Relaxed crystal structures

NiPt2Si3 (P212121), relaxed in r2SCAN:
{"group": "P2_12_12_1", "cell": {"a": 5.457, "b": 10.552, "c": 5.883}, "sites": [["Ni", "4a", 0.9983, 0.5805, 0.4408], ["Pt", "4a", 0.9967, 0.252, 0.438], ["Pt", "4a", 0.9973, 0.9163, 0.4491], ["Si", "4a", 0.1673, 0.5835, 0.8163], ["Si", "4a", 0.1739, 0.2421, 0.8389], ["Si", "4a", 0.1865, 0.9226, 0.8336]]}

Ni3GaSi5 (Imm2), relaxed in r2SCAN:
{"group": "Imm2", "cell": {"a": 3.819, "b": 11.457, "c": 5.41}, "sites": [["Ni", "2a", 0, 0, 0.005], ["Ni", "4d", 0, 0.3289, 0.9844], ["Ga", "2b", 0, 0.5, 0.2408], ["Si", "4d", 0, 0.1673, 0.241], ["Si", "2b", 0, 0.5, 0.7445], ["Si", "4d", 0, 0.1654, 0.7388]]}

Ni3GaSi5 (Imm2), relaxed in PBEsol:
{"group": "Imm2", "cell": {"a": 3.82, "b": 11.459, "c": 5.41}, "sites": [["Ni", "2a", 0, 0, 0.005], ["Ni", "4d", 0, 0.3289, 0.9842], ["Ga", "2b", 0, 0.5, 0.2409], ["Si", "4d", 0, 0.1674, 0.2409], ["Si", "2b", 0, 0.5, 0.7447], ["Si", "4d", 0, 0.1652, 0.7386]]}

NiPt3Si4 (P21/m), relaxed in PBEsol:
{"group": "P2_1/m", "cell": {"a": 5.445, "b": 3.546, "c": 11.728, "beta": 90.11}, "sites": [["Ni", "2e", -0.0012, 0.25, 0.3483], ["Pt", "2e", 0.4983, 0.25, 0.9012], ["Pt", "2e", 0.4996, 0.25, 0.4047], ["Pt", "2e", 0.9966, 0.25, 0.8401], ["Si", "2e", 0.3058, 0.25, 0.6987], ["Si", "2e", 0.3163, 0.25, 0.2162], ["Si", "2e", 0.8206, 0.25, 0.0428], ["Si", "2e", 0.8416, 0.25, 0.5413]]}

Ni3GeSi5 (Imm2), relaxed in r2SCAN:
{"group": "Imm2", "cell": {"a": 3.838, "b": 11.565, "c": 5.438}, "sites": [["Ni", "2a", 0, 0, 0.003], ["Ni", "4d", 0, 0.3303, 0.9887], ["Ge", "2b", 0, 0.5, 0.2427], ["Si", "4d", 0, 0.1667, 0.2422], ["Si", "2b", 0, 0.5, 0.7465], ["Si", "4d", 0, 0.1691, 0.7419]]}

Ni3GaSi5 (C2/c), relaxed in r2SCAN:
{"group": "C2/c", "cell": {"a": 12.113, "b": 5.398, "c": 7.655, "beta": 108.88}, "sites": [["Ni", "4a", 0, 0, 0], ["Ni", "8f", 0.1712, 0.5096, 0.3355], ["Ga", "4e", 0, 0.2568, 0.25], ["Si", "4e", 0, 0.7531, 0.25], ["Si", "8f", 0.1654, 0.2534, 0.084], ["Si", "8f", 0.167, 0.7507, 0.0822]]}

Ni2RhSi6 (Immm), relaxed in PBEsol:
{"group": "Immm", "cell": {"a": 3.845, "b": 11.588, "c": 5.482}, "sites": [["Rh", "2a", 0, 0, 0], ["Ni", "4g", 0, 0.3306, 0], ["Si", "4j", 0.5, 0, 0.2676], ["Si", "8l", 0, 0.1708, 0.2574]]}

Ni2PtSi6 (Immm), relaxed in r2SCAN:
{"group": "Immm", "cell": {"a": 3.897, "b": 11.635, "c": 5.574}, "sites": [["Pt", "2a", 0, 0, 0], ["Ni", "4g", 0, 0.331, 0], ["Si", "4j", 0.5, 0, 0.2716], ["Si", "8l", 0, 0.1738, 0.2624]]}

Ni2RhSi6 (Immm), relaxed in r2SCAN:
{"group": "Immm", "cell": {"a": 3.843, "b": 11.582, "c": 5.492}, "sites": [["Rh", "2a", 0, 0, 0], ["Ni", "4g", 0, 0.3306, 0], ["Si", "4j", 0.5, 0, 0.2683], ["Si", "8l", 0, 0.171, 0.2576]]}

Ni2RhSi6 (I4/mmm), relaxed in r2SCAN:
{"group": "I4/mmm", "cell": {"a": 3.829, "c": 16.658}, "sites": [["Rh", "2a", 0, 0, 0], ["Ni", "4e", 0, 0, 0.3277], ["Si", "8g", 0, 0.5, 0.0895], ["Si", "4d", 0, 0.5, 0.25]]}

Ni2RhSi6 (Cmmm), relaxed in r2SCAN:
{"group": "Cmmm", "cell": {"a": 3.98, "b": 11.857, "c": 5.142}, "sites": [["Rh", "2a", 0, 0, 0], ["Ni", "4i", 0, 0.3329, 0], ["Si", "4l", 0, 0.5, 0.2777], ["Si", "8n", 0, 0.1731, 0.2735]]}

Fe2RhSi6 (Cmmm), no spin, relaxed in r2SCAN:
{"group": "Cmmm", "cell": {"a": 3.885, "b": 11.633, "c": 5.164}, "sites": [["Rh", "2a", 0, 0, 0], ["Fe", "4i", 0, 0.3339, 0], ["Si", "4l", 0, 0.5, 0.2797], ["Si", "8n", 0, 0.1743, 0.2741]]}
